Relaxed structures: In0.5Ga0.5As0.9375P0.0625/In0.75Al0.25As0.125P0.875 on InP(001)

Each layer is strained to the substrate's lattice, and an alloy is one quasirandom cell.

A superlattice of the two layers (Al6As27Ga10In32P21), relaxed in r2SCAN:
96
Lattice="8.3226 0 0 0 8.3226 0 0 0 34.5738" pbc="T T T"
Ga 4.184 4.225 0.677
In 8.306 4.173 0.696
In 8.293 8.308 0.719
In 4.196 8.272 0.75
As 6.131 4.168 2.142
As 2.195 4.254 2.136
As 6.254 0.007 2.307
As 2.077 8.226 2.273
In 2.131 2.12 3.683
Ga 2.117 6.198 3.659
In 6.188 2.139 3.763
In 6.217 6.196 3.758
As 0.133 6.132 5.105
As 0.019 2.195 5.212
As 4.035 6.237 5.207
As 4.136 2.079 5.36
Ga 0.05 4.198 6.594
Ga 4.116 4.208 6.621
In 0.043 8.294 6.596
Ga 4.11 8.27 6.634
As 6.252 4.272 7.89
As 2.075 4.173 8.012
As 6.144 8.209 8.001
As 2.174 8.319 8.125
Ga 2.116 2.125 9.399
In 6.204 2.117 9.391
Ga 2.063 6.207 9.417
Ga 6.255 6.2 9.4
P 0.002 6.23 10.646
As 0.111 2.082 10.768
As 4.153 6.128 10.767
As 4.046 2.2 10.894
In 0.042 4.241 12.232
In 0.062 8.233 12.209
Ga 4.109 4.213 12.301
In 4.106 8.283 12.259
As 6.158 4.174 13.64
As 6.26 8.317 13.684
As 2.154 4.284 13.809
As 2.07 8.203 13.881
In 6.241 2.088 15.202
In 6.225 6.241 15.224
In 2.081 2.098 15.286
Ga 2.1 6.228 15.327
As 0.059 6.242 16.706
As 4.106 6.254 16.746
As 4.2 2.064 16.796
As 8.285 2.073 16.799
In 4.245 4.17 18.304
In 8.241 4.188 18.294
In 8.291 8.29 18.348
In 4.196 8.309 18.358
As 2.077 4.149 19.716
P 2.086 8.32 19.761
P 6.25 4.176 19.885
P 6.237 8.299 19.911
Al 6.271 2.089 21.134
In 2.063 2.053 21.229
Al 6.231 6.223 21.178
In 2.105 6.254 21.211
P 8.189 2.074 22.525
P 8.215 6.245 22.479
As 4.3 2.178 22.609
P 4.279 6.142 22.568
Al 4.215 4.227 23.992
In 8.264 4.183 23.955
In 4.218 8.263 23.988
In 8.254 8.297 23.964
P 2.173 4.173 25.255
P 2.07 8.318 25.344
P 6.144 4.276 25.406
P 6.243 8.213 25.496
In 2.1 2.105 26.77
In 6.224 2.097 26.764
In 2.092 6.223 26.785
Al 6.227 6.231 26.785
P 4.283 6.249 28.146
P 8.199 6.236 28.11
P 4.179 2.074 28.235
P 8.306 2.082 28.2
In 4.273 4.182 29.632
In 8.213 4.187 29.609
In 8.252 8.292 29.64
In 4.225 8.301 29.663
As 2.073 4.188 30.995
P 2.077 8.29 31.01
P 6.254 4.163 31.237
P 6.237 8.315 31.248
In 2.053 2.047 32.448
Al 6.274 2.086 32.486
Al 6.24 6.229 32.5
In 2.097 6.269 32.521
P 8.234 2.069 33.826
P 8.217 6.251 33.811
As 4.244 2.159 33.892
P 4.276 6.168 33.872
